Relaxed structures from a DFT study of an O vacancy holding one H in amorphous In-Ga-Zn oxide (In:Ga:Zn = 4:1:1)

They can include metastable forms and reference structures, such as a clean host or a free molecule. Learned potentials proposed many of the starting structures, and made any amorphous part.

A periodic cell (Ga12HIn48O101Zn12, charge +1), relaxed in r2SCAN:
174
Lattice="13.1759 0 0 0 13.1759 0 0 0 13.1759" pbc="T T T"
In 10.712 12.541 0.192
O 1.599 6.634 0.3
O 4.023 11.377 0.258
O 2.626 1.493 0.357
In 7.463 6.972 0.41
O 0.95 9.365 0.432
O 6.289 8.81 0.467
O 9.128 5.763 0.629
O 5.117 0.755 0.763
O 11.787 1.185 0.797
O 11.866 10.914 0.797
O 1.245 12.451 0.878
O 12.065 4.867 0.985
O 6.621 11.52 1.026
O 12.18 7.46 1.095
O 7.985 1.275 1.18
In 10.872 9.07 1.197
O 0.901 3.049 1.282
O 8.77 8.868 1.445
Ga 0.449 10.897 1.391
O 9.262 11.813 1.435
O 4.317 3.389 1.541
In 3.25 12.898 1.527
O 3.334 9.241 1.565
O 3.876 6.421 1.744
In 5.137 10.182 1.83
In 6.041 2.191 1.994
Ga 2.593 2.67 1.972
In 2.219 7.707 2.137
In 12.201 3.047 2.22
Zn 7.489 12.73 2.208
Zn 9.063 2.138 2.532
Ga 12.346 6.114 2.461
O 7.303 6.64 2.543
In 8.892 5.238 2.647
O 7.493 3.492 2.809
O 10.251 3.57 2.865
Ga 7.622 8.402 2.947
O 3.024 1.192 3.111
In 4.326 5.005 3.086
O 4.063 11.665 3.15
O 0.756 6.852 3.198
O 0.932 10.627 3.156
O 10.665 6.446 3.342
O 11.049 9.647 3.271
O 6.108 9.312 3.444
In 9.852 11.391 3.376
O 2.485 3.87 3.478
O 6.339 0.731 3.568
O 9.49 0.647 3.707
O 12.46 1.806 3.848
O 12.668 4.643 3.753
O 7.912 11.576 3.968
Zn 2.671 10.67 4.152
Ga 11.152 0.721 4.524
O 8.511 8.829 4.497
O 11.472 12.097 4.454
O 5.23 3.988 4.607
Zn 10.821 4.592 4.609
In 1.404 5.425 4.578
In 10.412 8.091 4.598
In 12.671 10.4 4.6
In 4.658 12.994 4.7
O 3.568 6.107 4.845
In 2.554 2.246 4.903
In 7.217 3.564 4.892
O 8.862 4.946 4.901
O 2.54 8.885 4.894
In 7.874 0.207 5.149
In 6.915 10.192 5.251
O 12.346 8.412 5.418
Zn 4.083 7.891 5.502
O 1.07 1.056 5.808
In 12.864 2.666 5.786
O 4.21 1.518 5.887
O 3.14 11.763 5.855
O 1.453 3.783 5.98
O 6.207 12.203 5.98
O 11.058 1.694 6.108
O 7.826 2.031 6.08
H 7.1 7.079 6.121
O 5.235 9.343 6.258
O 11.773 4.522 6.384
In 4.702 5.005 6.432
O 1.052 6.467 6.437
O 0.371 10.732 6.488
O 10.055 7.207 6.575
In 1.363 8.666 6.577
O 9.213 12.683 6.602
In 8.38 5.782 6.808
In 12.192 6.85 6.845
O 6.703 4.441 6.905
In 1.554 12.666 7.007
O 10.389 10.041 7.209
Zn 3.969 10.548 7.243
O 4.572 6.898 7.341
O 7.877 9.669 7.268
Zn 1.604 4.872 7.617
In 6.343 8.083 7.623
Ga 4.043 1.919 7.698
Ga 9.384 8.55 7.738
In 10.438 0.803 7.846
O 3.726 3.764 7.818
Zn 12.157 10.145 7.849
Ga 9.028 11.29 7.771
Zn 6.076 12.714 7.852
In 7.505 2.765 8.003
O 9.273 4.313 8.055
Ga 11.124 4.38 8.111
O 13.161 8.43 8.237
O 2.736 9.16 8.191
O 5.784 1.444 8.335
O 2.762 0.837 8.391
O 12.457 0.84 8.527
O 8.053 7.093 8.534
O 11.843 5.978 8.68
O 4.62 11.672 8.71
O 1.2 11.824 8.871
O 7.575 11.868 8.954
O 10.291 12.11 9.05
O 8.955 1.563 9.127
O 1.229 3.745 9.184
O 2.053 6.208 9.164
In 3.719 7.506 9.266
O 11.324 3.2 9.477
O 9.93 8.493 9.529
O 5.539 8.742 9.461
Zn 6.051 10.716 9.632
In 1.264 9.839 9.677
In 0.053 2.286 9.894
In 0.153 6.761 9.854
O 12.332 10.497 9.947
O 7.289 3.53 9.999
In 3.068 4.338 9.98
In 12.494 12.552 9.996
In 2.914 12.663 10.014
In 9.374 3.632 10.24
O 4.573 5.798 10.211
Zn 5.824 1.485 10.281
Ga 8.849 7.144 10.25
In 8.891 12.898 10.426
O 4.591 3.03 10.696
O 9.653 5.645 10.92
In 10.664 9.801 10.921
O 0.861 0.506 10.994
O 2.559 10.822 10.965
O 0.75 8.337 11.064
O 4.438 0.373 11.185
In 6.028 4.601 11.187
O 10.945 0.224 11.448
O 7.261 0.583 11.505
O 6.381 10.624 11.53
O 7.852 7.893 11.603
In 5.804 8.47 11.578
O 3.73 8.106 11.708
O 12.727 6.083 11.777
O 12.928 2.855 11.938
O 9.377 11.164 11.869
O 9.394 2.74 12.134
O 2.689 4.43 12.146
Zn 11.16 2.105 12.305
O 10.805 8.358 12.355
In 5.624 12.393 12.495
In 4.268 2.3 12.619
O 5.817 6.144 12.566
Ga 7.808 1.987 12.656
In 10.819 6.121 12.699
In 2.827 9.802 12.713
O 6.359 3.102 12.808
In 3.66 6.234 12.819
Ga 0.253 7.767 12.791
In 0.684 4.59 12.916
In 0.633 1.097 13.059
In 7.935 10.257 13.172

A periodic cell (Ga12HIn48O101Zn12, charge +1), relaxed in HSE06:
174
Lattice="13.1759 0 0 0 13.1759 0 0 0 13.1759" pbc="T T T"
In 10.728 12.551 0.207
O 2.625 1.505 0.346
O 1.603 6.676 0.293
O 4.017 11.371 0.27
In 7.439 6.938 0.39
O 0.949 9.432 0.374
O 6.302 8.79 0.458
O 9.145 5.799 0.627
O 5.114 0.735 0.768
O 11.792 1.194 0.8
O 11.858 10.934 0.842
O 1.238 12.481 0.9
O 12.082 4.91 0.992
O 6.627 11.501 1.013
O 12.21 7.51 1.12
O 7.962 1.297 1.184
In 10.881 9.087 1.209
O 0.901 3.064 1.279
O 8.791 8.921 1.441
Ga 0.455 10.917 1.393
O 9.273 11.874 1.446
In 3.24 12.899 1.528
O 4.33 3.356 1.569
O 3.341 9.21 1.552
O 3.873 6.365 1.735
In 5.128 10.178 1.821
In 6.049 2.173 2.008
Ga 2.591 2.663 1.968
In 2.252 7.665 2.122
In 12.22 3.09 2.24
Zn 7.492 12.72 2.199
Zn 9.062 2.15 2.539
Ga 12.359 6.151 2.467
O 7.334 6.655 2.512
In 8.909 5.252 2.637
O 7.497 3.494 2.813
O 10.258 3.591 2.839
Ga 7.638 8.419 2.913
O 2.973 1.18 3.096
In 4.305 4.971 3.1
O 4.053 11.667 3.147
O 0.795 6.846 3.2
O 0.919 10.626 3.16
O 10.67 6.469 3.343
O 11.03 9.661 3.289
O 6.136 9.342 3.413
In 9.873 11.42 3.359
O 2.478 3.848 3.489
O 6.337 0.706 3.56
O 9.493 0.673 3.728
O 12.668 4.679 3.746
O 12.443 1.858 3.878
O 7.95 11.572 3.988
Zn 2.659 10.668 4.154
O 11.484 12.115 4.436
Ga 11.157 0.734 4.531
O 8.495 8.792 4.494
O 5.268 4.023 4.611
Zn 10.831 4.605 4.605
In 1.4 5.413 4.586
In 10.401 8.098 4.602
In 12.661 10.407 4.598
In 4.668 12.975 4.7
In 2.508 2.21 4.89
In 7.239 3.58 4.889
O 8.869 4.957 4.897
O 3.556 6.08 4.851
O 2.554 8.899 4.946
In 7.881 0.204 5.148
In 6.936 10.179 5.237
O 12.326 8.426 5.421
Zn 4.08 7.866 5.51
O 1.051 1.04 5.835
In 12.852 2.648 5.835
O 4.179 1.503 5.852
O 3.147 11.756 5.856
O 1.431 3.765 5.972
O 6.213 12.194 5.964
O 11.068 1.66 6.136
O 7.798 2.029 6.067
H 7.106 7.066 6.124
O 5.265 9.322 6.243
O 11.764 4.503 6.395
In 4.718 4.989 6.432
O 1.033 6.467 6.431
O 0.369 10.734 6.479
O 10.061 7.213 6.583
In 1.354 8.669 6.588
O 9.192 12.687 6.622
In 8.386 5.784 6.807
In 12.192 6.87 6.847
O 6.72 4.44 6.904
In 1.576 12.648 7.004
O 10.383 10.044 7.24
Zn 3.982 10.515 7.217
O 4.591 6.883 7.33
O 7.88 9.664 7.267
Zn 1.585 4.854 7.616
In 6.353 8.075 7.616
Ga 4.053 1.909 7.665
Ga 9.382 8.549 7.749
O 3.736 3.748 7.797
Ga 9.025 11.29 7.782
Zn 6.094 12.702 7.845
In 10.422 0.791 7.863
Zn 12.159 10.158 7.85
In 7.51 2.764 7.993
O 9.271 4.331 8.061
Ga 11.116 4.402 8.122
O 13.16 8.443 8.234
O 2.731 9.138 8.2
O 5.789 1.438 8.322
O 2.812 0.788 8.365
O 8.062 7.099 8.53
O 12.414 0.863 8.582
O 11.879 5.984 8.669
O 4.643 11.635 8.689
O 1.212 11.83 8.874
O 7.577 11.855 8.965
O 8.947 1.571 9.122
O 10.277 12.117 9.062
O 1.248 3.691 9.171
O 2.04 6.192 9.159
In 3.721 7.474 9.235
O 11.309 3.244 9.503
O 9.917 8.5 9.545
O 5.54 8.708 9.454
Zn 6.07 10.685 9.627
In 1.268 9.852 9.681
In 0.014 2.31 9.93
In 0.161 6.775 9.858
O 7.277 3.54 9.984
In 3.046 4.325 9.985
O 12.331 10.521 9.96
In 2.992 12.607 9.956
In 12.495 12.566 10.017
In 9.355 3.644 10.242
O 4.555 5.773 10.188
Ga 8.844 7.141 10.248
Zn 5.822 1.484 10.271
In 8.893 12.894 10.437
O 4.555 3.012 10.714
O 9.659 5.653 10.921
In 10.671 9.799 10.924
O 2.587 10.813 10.949
O 0.789 0.535 11.025
O 0.751 8.349 11.048
O 4.458 0.34 11.173
In 5.993 4.577 11.169
O 10.903 0.213 11.472
O 7.267 0.571 11.505
O 6.36 10.605 11.533
O 7.833 7.866 11.599
In 5.801 8.459 11.572
O 3.745 8.102 11.724
O 12.728 6.115 11.782
O 9.368 11.129 11.87
O 12.904 2.89 11.959
O 9.373 2.743 12.123
O 2.649 4.485 12.126
Zn 11.141 2.108 12.323
O 10.847 8.374 12.365
O 5.805 6.113 12.548
In 5.619 12.373 12.501
In 4.288 2.251 12.624
Ga 7.799 1.98 12.652
In 10.825 6.147 12.691
In 2.839 9.799 12.704
O 6.339 3.081 12.777
In 3.654 6.236 12.811
Ga 0.253 7.805 12.791
In 0.671 4.616 12.917
In 0.626 1.121 13.07
In 7.923 10.238 13.154

A periodic cell (Ga12HIn48O101Zn12, net moment 1 μB), relaxed in r2SCAN:
174
Lattice="13.1759 0 0 0 13.1759 0 0 0 13.1759" pbc="T T T"
In 7.965 10.392 0.009
In 10.732 12.586 0.15
O 3.988 11.376 0.239
O 1.583 6.765 0.31
O 0.872 9.514 0.291
O 2.644 1.533 0.385
In 7.665 7.204 0.436
O 6.3 8.883 0.46
O 9.206 5.777 0.567
O 5.112 0.786 0.745
O 11.799 1.228 0.8
O 12.099 4.875 1.009
O 8.98 8.883 0.978
O 11.832 11.032 0.998
O 1.228 12.526 0.952
O 6.56 11.548 1.06
O 7.966 1.326 1.188
O 12.226 7.46 1.183
In 10.979 9.088 1.153
O 0.951 3.101 1.328
O 3.345 9.124 1.429
Ga 0.466 10.944 1.411
O 9.199 11.929 1.352
In 3.262 12.899 1.523
O 4.351 3.445 1.636
In 5.126 10.127 1.814
In 6.042 2.223 1.972
Ga 2.647 2.694 2.026
O 3.736 6.361 1.955
In 12.221 3.051 2.233
In 2.138 7.749 2.222
Zn 7.436 12.765 2.205
O 7.337 6.53 2.38
Ga 12.331 6.119 2.518
Zn 9.053 2.118 2.571
In 8.923 5.198 2.562
O 7.48 3.493 2.839
O 10.246 3.544 2.869
O 3.067 1.147 3.139
O 0.956 10.445 3.138
O 4.046 11.628 3.13
O 0.741 6.806 3.292
O 10.885 9.613 3.268
In 9.865 11.444 3.251
In 4.418 5.08 3.373
O 10.623 6.384 3.365
O 6.335 0.735 3.538
O 2.524 3.779 3.574
O 5.811 9.23 3.567
O 9.515 0.603 3.686
Ga 6.804 7.663 3.672
O 12.627 4.608 3.778
O 12.468 1.797 3.856
O 7.942 11.56 3.962
Zn 2.713 10.585 4.174
O 11.508 12.044 4.387
Ga 11.191 0.661 4.495
In 10.18 8.057 4.531
Zn 10.744 4.595 4.632
In 1.334 5.302 4.631
O 5.646 6.532 4.562
O 8.187 8.547 4.565
In 12.621 10.275 4.556
In 4.635 13.033 4.647
In 2.424 2.15 4.93
In 7.041 3.706 4.863
O 8.77 4.986 4.905
O 2.676 8.745 4.857
In 7.872 0.249 5.13
O 3.361 5.691 5.185
In 6.897 10.226 5.195
Zn 4.341 7.846 5.325
O 12.158 8.359 5.312
O 0.958 0.941 5.779
O 4.219 1.632 5.828
O 3.173 11.751 5.818
In 12.768 2.618 5.851
O 6.197 12.275 5.943
O 7.732 2.121 5.995
O 10.982 1.641 6.064
O 1.339 3.668 6.078
H 7.099 7.135 6.312
O 5.302 9.434 6.318
O 11.685 4.499 6.388
O 0.453 10.614 6.398
O 0.975 6.429 6.456
O 10 7.228 6.585
In 1.528 8.55 6.593
O 9.173 12.725 6.609
In 4.636 5.197 6.755
In 8.323 5.83 6.819
In 12.143 6.917 6.813
O 6.574 4.447 6.855
In 1.567 12.588 6.951
O 10.426 10.08 7.229
O 7.93 9.724 7.306
Zn 4.013 10.571 7.259
O 4.533 7.114 7.42
Zn 1.583 4.842 7.641
Ga 4.043 1.946 7.666
In 6.362 8.194 7.707
Ga 9.408 8.585 7.754
Zn 12.222 10.124 7.775
Ga 9.037 11.319 7.77
Zn 6.091 12.75 7.827
In 10.414 0.834 7.852
O 3.666 3.762 7.909
In 7.492 2.785 7.967
O 9.205 4.342 8.046
Ga 11.069 4.445 8.124
O 0.027 8.428 8.181
O 2.759 9.225 8.211
O 2.771 0.823 8.304
O 5.776 1.483 8.325
O 12.434 0.942 8.527
O 8.051 7.113 8.584
O 11.832 6.029 8.658
O 4.636 11.73 8.711
O 1.175 11.865 8.835
O 7.583 11.929 8.955
O 10.302 12.173 9.038
O 8.931 1.608 9.114
O 2.116 6.245 9.124
O 1.203 3.852 9.304
In 3.729 7.602 9.388
O 11.289 3.267 9.493
O 9.99 8.487 9.534
O 5.563 8.848 9.532
In 1.259 9.877 9.648
Zn 6.066 10.798 9.669
In 0.2 6.74 9.818
In 0.021 2.358 9.93
O 12.354 10.539 9.9
O 7.249 3.56 9.996
In 3.091 4.429 10.037
O 4.699 5.811 10.047
In 12.498 12.602 9.954
In 2.925 12.708 9.973
In 9.332 3.649 10.245
Ga 8.89 7.135 10.24
Zn 5.826 1.563 10.284
In 8.896 12.931 10.428
O 4.593 3.091 10.735
O 9.721 5.653 10.903
In 10.721 9.803 10.907
O 2.576 10.867 10.917
O 0.858 0.551 10.987
O 0.909 8.307 10.987
O 4.437 0.421 11.165
In 6.035 4.689 11.232
O 10.97 0.304 11.427
O 7.269 0.628 11.506
O 7.921 7.935 11.562
In 5.863 8.478 11.61
O 6.446 10.707 11.552
O 3.77 8.103 11.68
O 12.8 6.055 11.751
O 9.471 11.209 11.825
O 12.956 2.911 11.983
O 9.395 2.773 12.144
O 2.782 4.541 12.222
Zn 11.175 2.174 12.323
O 11.368 8.391 12.252
In 5.587 12.418 12.493
In 4.267 2.366 12.64
O 5.852 6.272 12.593
In 2.804 9.794 12.648
Ga 7.806 2.025 12.66
In 10.914 6.08 12.685
Ga 0.181 7.872 12.708
O 6.365 3.155 12.83
In 0.761 4.67 12.98
In 3.709 6.341 13.026
In 0.654 1.153 13.067

A periodic cell (Ga12HIn48O101Zn12, net moment 1 μB), relaxed in HSE06:
174
Lattice="13.1759 0 0 0 13.1759 0 0 0 13.1759" pbc="T T T"
In 10.745 12.577 0.165
O 1.581 6.774 0.267
O 0.9 9.527 0.278
O 3.991 11.377 0.259
O 2.638 1.538 0.377
In 7.668 7.204 0.429
O 6.298 8.875 0.454
O 9.225 5.803 0.567
O 5.11 0.775 0.751
O 11.803 1.22 0.804
O 8.988 8.887 0.935
O 12.114 4.909 1.01
O 11.846 11.015 0.966
O 1.23 12.532 0.957
O 6.575 11.54 1.053
O 7.952 1.339 1.194
O 12.256 7.507 1.203
In 10.972 9.093 1.158
O 0.947 3.108 1.322
Ga 0.474 10.946 1.404
O 9.218 11.936 1.364
O 3.343 9.133 1.452
In 3.251 12.906 1.53
O 4.357 3.421 1.639
In 5.128 10.133 1.81
O 3.728 6.319 1.898
In 6.04 2.215 1.99
Ga 2.644 2.699 2.021
In 2.147 7.703 2.143
In 12.238 3.085 2.247
Zn 7.44 12.764 2.203
O 7.384 6.562 2.379
Ga 12.344 6.148 2.518
Zn 9.05 2.131 2.578
In 8.94 5.211 2.554
O 7.478 3.502 2.839
O 10.254 3.562 2.843
O 3.032 1.158 3.128
O 0.935 10.478 3.145
O 4.035 11.646 3.135
O 0.781 6.806 3.276
O 10.863 9.624 3.263
In 9.855 11.447 3.259
In 4.405 5.092 3.363
O 10.63 6.402 3.365
O 6.328 0.728 3.542
O 5.857 9.277 3.543
O 2.523 3.789 3.568
O 9.504 0.623 3.704
Ga 6.806 7.687 3.658
O 12.635 4.641 3.765
O 12.448 1.828 3.871
O 7.953 11.567 3.984
Zn 2.699 10.587 4.171
O 11.5 12.052 4.364
Ga 11.186 0.667 4.492
O 5.615 6.572 4.504
In 10.174 8.064 4.526
Zn 10.76 4.603 4.626
In 1.337 5.311 4.634
O 8.189 8.548 4.577
In 12.612 10.292 4.552
In 4.638 13.018 4.657
In 2.428 2.163 4.92
In 7.067 3.709 4.859
O 8.781 4.989 4.903
O 2.686 8.78 4.934
In 7.869 0.251 5.138
O 3.37 5.671 5.194
In 6.908 10.224 5.199
Zn 4.33 7.829 5.35
O 12.132 8.39 5.307
O 0.985 0.955 5.799
O 4.204 1.613 5.815
O 3.175 11.747 5.83
In 12.777 2.597 5.872
O 6.196 12.269 5.941
O 7.721 2.122 5.994
O 11.019 1.586 6.089
O 1.332 3.676 6.062
H 7.098 7.117 6.298
O 5.329 9.411 6.319
O 11.682 4.446 6.386
O 0.954 6.45 6.442
O 0.436 10.636 6.394
O 10.007 7.236 6.589
In 1.518 8.57 6.616
O 9.143 12.727 6.631
O 6.578 4.447 6.835
In 4.636 5.169 6.756
In 8.331 5.834 6.809
In 12.143 6.967 6.817
In 1.583 12.59 6.953
Zn 4.021 10.543 7.241
O 7.928 9.719 7.318
O 10.417 10.083 7.264
O 4.557 7.078 7.435
Zn 1.538 4.846 7.64
Ga 4.062 1.927 7.654
In 6.369 8.179 7.708
Ga 9.403 8.584 7.767
Zn 12.22 10.156 7.778
Ga 9.034 11.319 7.785
Zn 6.115 12.734 7.835
In 10.401 0.825 7.865
O 3.696 3.735 7.91
In 7.495 2.792 7.962
O 9.202 4.359 8.039
Ga 11.064 4.453 8.114
O 0.015 8.449 8.174
O 2.752 9.204 8.238
O 2.822 0.777 8.298
O 5.793 1.473 8.324
O 12.401 0.956 8.573
O 11.874 6.02 8.626
O 8.065 7.122 8.574
O 4.666 11.687 8.703
O 1.193 11.869 8.838
O 7.592 11.916 8.977
O 10.295 12.185 9.046
O 8.927 1.621 9.107
O 2.094 6.227 9.127
O 1.22 3.791 9.277
In 3.726 7.571 9.379
O 11.276 3.302 9.502
O 5.567 8.808 9.537
O 9.98 8.493 9.552
In 1.261 9.893 9.663
Zn 6.095 10.759 9.674
In 0.195 6.753 9.82
O 12.355 10.565 9.917
In 3.007 12.646 9.928
In 13.16 2.376 9.96
O 7.247 3.591 9.978
In 3.073 4.393 10.029
In 12.499 12.617 9.974
O 4.651 5.787 10.083
In 9.323 3.658 10.243
Ga 8.884 7.135 10.239
Zn 5.828 1.554 10.285
In 8.905 12.927 10.441
O 4.576 3.07 10.756
O 9.723 5.658 10.898
In 10.736 9.798 10.914
O 2.584 10.864 10.926
O 0.779 0.577 11.021
O 0.877 8.321 10.971
O 4.458 0.384 11.157
In 6.014 4.667 11.229
O 10.922 0.291 11.454
O 7.284 0.623 11.509
O 7.894 7.904 11.555
In 5.854 8.459 11.616
O 6.431 10.694 11.564
O 12.789 6.062 11.741
O 3.768 8.104 11.686
O 9.468 11.18 11.822
O 12.927 2.933 11.999
O 9.379 2.782 12.134
O 2.74 4.553 12.195
Zn 11.153 2.162 12.344
O 11.375 8.39 12.258
In 5.587 12.405 12.506
O 5.847 6.252 12.579
Ga 7.803 2.021 12.663
In 4.28 2.332 12.651
In 10.916 6.083 12.669
Ga 0.172 7.894 12.703
In 2.826 9.798 12.658
O 6.355 3.138 12.809
In 0.744 4.675 12.967
In 3.706 6.313 12.974
In 0.645 1.162 13.079
In 7.96 10.385 13.17

A periodic cell (Ga12HIn48O101Zn12, charge -1), relaxed in r2SCAN:
174
Lattice="13.1759 0 0 0 13.1759 0 0 0 13.1759" pbc="T T T"
In 7.97 10.384 0.011
O 3.984 11.352 0.24
In 10.72 12.58 0.154
O 0.884 9.503 0.296
O 2.625 1.486 0.358
O 1.601 6.752 0.354
In 7.663 7.191 0.451
O 6.307 8.878 0.454
O 9.208 5.771 0.588
O 5.127 0.763 0.738
O 11.796 1.216 0.788
O 12.111 4.875 1.018
O 8.987 8.868 0.964
O 11.839 11.018 0.969
O 6.567 11.546 1.046
O 1.222 12.509 0.953
O 8.01 1.276 1.156
O 12.228 7.454 1.202
In 10.98 9.084 1.16
O 0.958 3.09 1.319
O 3.389 9.044 1.409
Ga 0.465 10.93 1.41
O 9.208 11.887 1.359
O 4.316 3.383 1.461
In 3.259 12.9 1.51
In 5.12 10.141 1.798
In 6.055 2.26 1.929
Ga 2.66 2.701 2.014
O 3.749 6.261 2.037
In 12.232 3.05 2.232
Zn 7.426 12.774 2.193
In 2.197 7.696 2.279
O 7.344 6.566 2.412
Ga 12.335 6.108 2.54
Zn 9.064 2.117 2.564
In 8.895 5.176 2.582
O 7.561 3.45 2.758
O 10.279 3.542 2.883
O 3.073 1.147 3.131
O 0.948 10.458 3.144
O 4.021 11.632 3.124
O 0.736 6.813 3.318
O 10.89 9.616 3.268
In 9.851 11.441 3.275
O 10.629 6.368 3.392
O 6.322 0.751 3.508
In 4.549 5.056 3.511
O 5.865 9.332 3.542
O 2.55 3.774 3.572
O 9.531 0.601 3.68
Ga 6.811 7.738 3.679
O 12.486 1.763 3.827
O 12.651 4.584 3.798
O 7.935 11.604 3.971
Zn 2.693 10.613 4.19
O 11.5 12.036 4.411
Ga 11.198 0.656 4.494
In 10.183 8.057 4.536
Zn 10.695 4.585 4.631
In 1.374 5.302 4.628
O 5.62 6.714 4.601
O 8.212 8.612 4.564
In 12.621 10.274 4.563
In 4.63 13.049 4.626
In 6.83 3.735 4.776
In 2.43 2.156 4.923
O 8.697 4.963 4.877
O 2.647 8.768 4.864
In 7.862 0.305 5.116
O 3.364 5.715 5.237
In 6.895 10.271 5.21
O 12.156 8.366 5.329
Zn 4.308 7.898 5.366
O 0.951 0.963 5.779
O 4.194 1.606 5.848
In 12.765 2.667 5.777
O 3.155 11.768 5.826
O 7.654 2.185 5.932
O 6.192 12.309 5.938
O 10.996 1.662 6.051
O 1.343 3.678 6.081
H 7.136 7.183 6.312
O 5.299 9.476 6.335
O 11.663 4.524 6.372
O 0.441 10.62 6.41
O 0.968 6.433 6.461
O 9.997 7.221 6.584
In 1.512 8.549 6.607
O 9.164 12.754 6.6
In 4.643 5.213 6.797
In 8.302 5.813 6.787
In 12.135 6.899 6.809
O 6.574 4.491 6.928
In 1.549 12.614 6.962
O 10.418 10.077 7.23
O 7.928 9.74 7.313
Zn 3.992 10.589 7.268
O 4.529 7.139 7.445
Zn 1.592 4.845 7.642
Ga 4.03 1.945 7.679
In 6.362 8.2 7.697
In 10.43 0.852 7.842
Ga 9.395 8.578 7.755
Zn 12.212 10.115 7.779
Ga 9.038 11.334 7.753
Zn 6.083 12.763 7.825
In 7.479 2.801 7.925
O 3.651 3.761 7.922
O 9.21 4.35 8.044
Ga 11.069 4.442 8.118
O 0.018 8.425 8.198
O 2.751 9.227 8.219
O 2.752 0.833 8.329
O 5.768 1.49 8.325
O 12.447 0.922 8.522
O 8.062 7.116 8.575
O 11.847 6.014 8.663
O 4.635 11.736 8.718
O 1.177 11.855 8.84
O 7.582 11.936 8.944
O 10.307 12.183 9.018
O 8.922 1.612 9.08
O 2.124 6.252 9.128
O 1.193 3.87 9.315
In 3.738 7.604 9.407
O 11.289 3.239 9.465
O 9.993 8.479 9.536
O 5.574 8.85 9.535
In 1.252 9.868 9.658
Zn 6.073 10.798 9.663
In 0.207 6.731 9.83
In 0.033 2.349 9.915
O 12.348 10.532 9.911
O 7.24 3.536 9.992
In 3.095 4.437 10.044
O 4.724 5.8 10.031
In 12.491 12.592 9.955
In 2.927 12.697 9.981
In 9.325 3.636 10.221
Ga 8.894 7.117 10.233
Zn 5.845 1.581 10.285
In 8.899 12.929 10.41
O 4.585 3.087 10.748
O 9.73 5.637 10.903
In 10.722 9.783 10.921
O 2.578 10.851 10.926
O 0.85 0.539 10.983
O 0.915 8.296 11.006
O 4.45 0.41 11.152
In 6.038 4.673 11.239
O 10.963 0.29 11.424
O 7.282 0.617 11.487
O 6.45 10.697 11.547
O 7.915 7.895 11.561
In 5.869 8.465 11.611
O 3.781 8.071 11.688
O 12.806 6.055 11.769
O 9.468 11.198 11.816
O 12.959 2.904 11.972
O 9.411 2.766 12.118
O 2.764 4.568 12.204
Zn 11.183 2.165 12.308
O 11.37 8.371 12.263
In 5.589 12.409 12.486
In 4.261 2.348 12.647
O 5.85 6.245 12.618
In 2.81 9.757 12.648
Ga 7.834 2.001 12.651
In 10.912 6.075 12.697
Ga 0.198 7.853 12.739
O 6.401 3.133 12.815
In 0.766 4.66 12.982
In 0.645 1.132 13.063
In 3.729 6.305 13.098
